Relaxed crystal structures

Mg3CdTeSe3 (Cm), relaxed in r2SCAN+rVV10:
{"group": "Cm", "cell": {"a": 8.614, "b": 8.626, "c": 7.433, "beta": 125.28}, "sites": [["Mg", "4b", 0.006, 0.2362, 0.012], ["Cd", "2a", 0.5063, 0, 0.4943], ["Mg", "2a", 0.9781, 0, 0.487], ["Te", "2a", 0.3702, 0, 0.7553], ["Se", "2a", 0.8833, 0, 0.7558], ["Se", "4b", 0.3718, 0.2552, 0.2451]]}

Mg3CdS4 (I4/mmm), relaxed in r2SCAN+rVV10:
{"group": "I4/mmm", "cell": {"a": 5.255, "c": 10.522}, "sites": [["Cd", "2a", 0, 0, 0], ["Mg", "2b", 0, 0, 0.5], ["Mg", "4d", 0, 0.5, 0.25], ["S", "4c", 0, 0.5, 0], ["S", "4e", 0, 0, 0.2575]]}

Mg4CdTe5 (P21), relaxed in r2SCAN+rVV10:
{"group": "P2_1", "cell": {"a": 7.905, "b": 7.461, "c": 12.069, "beta": 109.08}, "sites": [["Cd", "2a", 0.2669, 0, 0.2], ["Mg", "2a", 0.6668, -0.0016, 0.0004], ["Mg", "2a", 0.0671, -0.0018, 0.7991], ["Mg", "2a", 0.4656, -0.0019, 0.5999], ["Mg", "2a", 0.8675, -0.001, 0.4006], ["Te", "2a", 0.2663, 0.3799, 0.2], ["Te", "2a", 0.6663, 0.3722, 0.0027], ["Te", "2a", 0.0704, 0.3723, 0.7997], ["Te", "2a", 0.4631, 0.3723, 0.5976], ["Te", "2a", 0.8666, 0.3731, 0.4004]]}

SrCdGeS4 (Ama2), relaxed in r2SCAN+rVV10:
{"group": "Ama2", "cell": {"a": 10.321, "b": 10.218, "c": 6.448}, "sites": [["Sr", "4a", 0, 0, 0], ["Cd", "4b", 0.25, 0.331, 0.0558], ["Ge", "4b", 0.25, 0.2166, 0.5116], ["S", "8c", 0.0787, 0.2278, 0.3017], ["S", "4b", 0.25, 0.0615, 0.7465], ["S", "4b", 0.25, 0.4041, 0.6926]]}

SrCdSiSe4 (Ama2), relaxed in r2SCAN:
{"group": "Ama2", "cell": {"a": 10.865, "b": 10.712, "c": 6.665}, "sites": [["Sr", "4a", 0, 0, 0], ["Cd", "4b", 0.25, 0.3361, 0.0656], ["Si", "4b", 0.25, 0.2201, 0.5119], ["Se", "8c", 0.0807, 0.2279, 0.3079], ["Se", "4b", 0.25, 0.0672, 0.7453], ["Se", "4b", 0.25, 0.403, 0.6929]]}

BaCdSiSe4 (Ama2), relaxed in r2SCAN+rVV10:
{"group": "Ama2", "cell": {"a": 11.203, "b": 10.922, "c": 6.678}, "sites": [["Ba", "4a", 0, 0, 0], ["Cd", "4b", 0.25, 0.3338, 0.075], ["Si", "4b", 0.25, 0.2173, 0.5177], ["Se", "8c", 0.086, 0.2253, 0.3138], ["Se", "4b", 0.25, 0.064, 0.7437], ["Se", "4b", 0.25, 0.3949, 0.7025]]}

BaCdSiSe4 (Fdd2), relaxed in r2SCAN+rVV10:
{"group": "Fdd2", "cell": {"a": 22.527, "b": 21.989, "c": 13.186}, "sites": [["Ba", "8a", 0, 0, 0], ["Ba", "8a", 0, 0, 0.4865], ["Ba", "16b", 0.2486, 0.0039, -0.0069], ["Cd", "16b", 0.1249, 0.1731, 0.0325], ["Cd", "16b", 0.1259, 0.1365, 0.5022], ["Si", "16b", 0.1255, 0.0657, 0.205], ["Si", "16b", 0.1251, 0.1108, 0.7488], ["Se", "16b", 0.043, 0.1161, 0.1494], ["Se", "16b", 0.2071, 0.1163, 0.1472], ["Se", "16b", 0.0438, 0.1126, 0.6452], ["Se", "16b", 0.2074, 0.1125, 0.6471], ["Se", "16b", 0.1269, 0.0409, 0.3718], ["Se", "16b", 0.1245, 0.2241, 0.3719], ["Se", "16b", 0.1234, 0.0358, 0.8664], ["Se", "16b", 0.1256, 0.1993, 0.8414]]}

BaCdSiSe4 (I222), relaxed in r2SCAN+rVV10:
{"group": "I222", "cell": {"a": 8.096, "b": 7.777, "c": 6.499}, "sites": [["Ba", "2a", 0, 0, 0], ["Si", "2b", 0.5, 0, 0], ["Cd", "2d", 0, 0.5, 0], ["Se", "8k", 0.3395, 0.17, 0.2076]]}
